Relaxed surfaces of SrBi2O6 (P-31m)

Miller indices refer to the conventional cell with roughly a = 5.5 Å, c = 5.3 Å. A slab's termination, or an adsorbate's site, needn't be the most stable one. Unless it was free, the lattice is the bulk crystal's, which may come from another functional.

A (10-11) slab (10 Bi, 30 O and 5 Sr atoms), relaxed in r2SCAN+rVV10 with the first 17 atoms held:
45
Lattice="5.5604 0 0 2.7802 7.1651 0 0 0 32.1508" pbc="T T F"
O 3.81 4.863 12.83
Bi 2.78 3.043 13.104
O 2.06 1.103 13.511
O 6.59 4.025 13.753
O 7.311 7.069 14.832
O 3.5 2.826 15.074
Bi 2.78 0.886 15.481
O 4.53 6.231 15.755
Sr 5.56 3.929 16.075
O 1.03 1.627 16.395
Bi 2.78 6.972 16.67
O 2.06 5.032 17.076
O 3.81 0.789 17.319
O 4.53 3.833 18.397
O 3.5 6.755 18.64
Bi 2.78 4.814 19.047
O 1.75 2.994 19.321
O 4.41 6.304 7.761
O 6.231 2.113 7.902
Bi 5.623 0.343 8.498
O 7.34 5.649 8.557
Sr 2.66 3.248 8.95
O 3.731 0.974 9.203
Bi 5.551 6.261 9.492
O 4.849 4.3 9.931
O 1.061 0.094 10.295
O 1.758 3.146 11.261
O 6.313 6.042 11.454
Bi 5.557 4.125 11.904
O 4.533 2.3 12.197
Sr 8.331 7.155 12.54
Sr 2.789 0.703 19.611
O 6.587 5.558 19.953
Bi 5.564 3.733 20.247
O 4.808 1.815 20.697
O 3.803 4.712 20.89
O 1.719 0.599 21.856
O 6.272 3.557 22.22
Bi 5.569 1.596 22.659
O 7.39 6.884 22.947
Sr 2.9 4.61 23.201
O 3.781 2.209 23.594
Bi 2.718 0.35 23.653
O 4.89 5.745 24.249
O 1.151 1.553 24.39
